Relaxed structures: β-AlGaO3/β-Al1.25Ga0.75O3 on β-AlIn0.25Ga0.75O3(001)

Each layer is strained to the substrate's lattice, and an alloy is one ordered cell. In a superlattice, the layers' middles were held while the interfaces relaxed.

A superlattice of the two layers (Al23Ga17O60), relaxed in r2SCAN:
100
Lattice="12.213 0 0 0 3.021 0 5.0724 0 27.3756" pbc="T T T"
O 1.755 0 0.622
O 7.915 1.51 0.623
Al 10.852 0 1.142
Ga 4.747 1.51 1.141
O 5.775 0 1.434
O 11.783 1.51 1.41
Al 7.644 0 1.723
Al 1.457 1.51 1.713
O 9.483 0 2.344
O 3.315 1.51 2.363
O 1.33 0 3.072
O 7.485 1.51 3.092
Al 3.168 0 3.719
Al 9.3 1.51 3.751
O 5.026 0 4.02
O 11.144 1.51 4.026
Ga 12.147 0 4.324
Ga 6.051 1.51 4.311
O 2.873 1.51 4.829
O 9.034 0 4.875
O 12.551 0 6.101
O 6.493 1.51 6.084
Al 9.429 0 6.601
Ga 3.323 1.51 6.604
O 4.352 0 6.895
O 10.361 1.51 6.873
Al 6.221 0 7.184
Al 12.248 1.51 7.188
O 8.06 0 7.803
O 1.894 1.51 7.829
O 12.121 0 8.539
O 6.062 1.51 8.552
Al 1.747 0 9.183
Al 7.876 1.51 9.212
O 3.603 0 9.48
O 9.72 1.51 9.485
Ga 10.724 0 9.787
Ga 4.626 1.51 9.767
O 7.611 0 10.334
O 13.658 1.51 10.288
O 5.062 1.51 11.541
O 11.123 0 11.567
Al 8.008 0 12.057
Ga 14.102 1.51 12.065
O 8.934 1.51 12.341
O 2.916 0 12.353
Al 4.781 0 12.638
Al 10.821 1.51 12.659
O 6.636 0 13.253
O 12.68 1.51 13.299
O 10.692 0 14.01
O 4.627 1.51 13.999
Al 6.451 1.51 14.639
Al 12.538 0 14.655
O 14.398 0 14.952
O 8.291 1.51 14.968
Ga 3.211 1.51 15.245
Ga 9.301 0 15.267
O 6.149 0 15.744
O 12.24 1.51 15.759
O 9.743 0 17.037
O 3.634 1.51 17.027
Ga 6.564 0 17.531
Ga 12.672 1.51 17.54
O 13.694 0 17.834
O 7.587 1.51 17.834
Al 15.546 0 18.131
Al 9.44 1.51 18.131
O 5.158 0 18.785
O 11.265 1.51 18.785
O 9.283 0 19.494
O 15.389 1.51 19.494
Al 11.108 0 20.149
Al 5.001 1.51 20.149
O 12.96 0 20.445
O 6.854 1.51 20.445
Ga 7.875 0 20.74
Ga 13.981 1.51 20.74
O 4.703 0 21.25
O 10.81 1.51 21.25
O 8.306 0 22.52
O 14.412 1.51 22.52
Ga 5.134 0 23.03
Ga 11.24 1.51 23.03
O 12.265 0 23.328
O 6.158 1.51 23.317
Al 14.125 0 23.626
Al 8.008 1.51 23.617
O 15.94 0 24.285
O 9.832 1.51 24.273
O 7.852 0 24.981
O 13.965 1.51 25
Al 9.673 0 25.636
Al 15.783 1.51 25.672
O 11.523 0 25.931
O 5.424 1.51 25.916
Ga 6.436 0 26.211
Ga 12.543 1.51 26.225
O 9.376 1.51 26.739
O 15.521 0 26.796
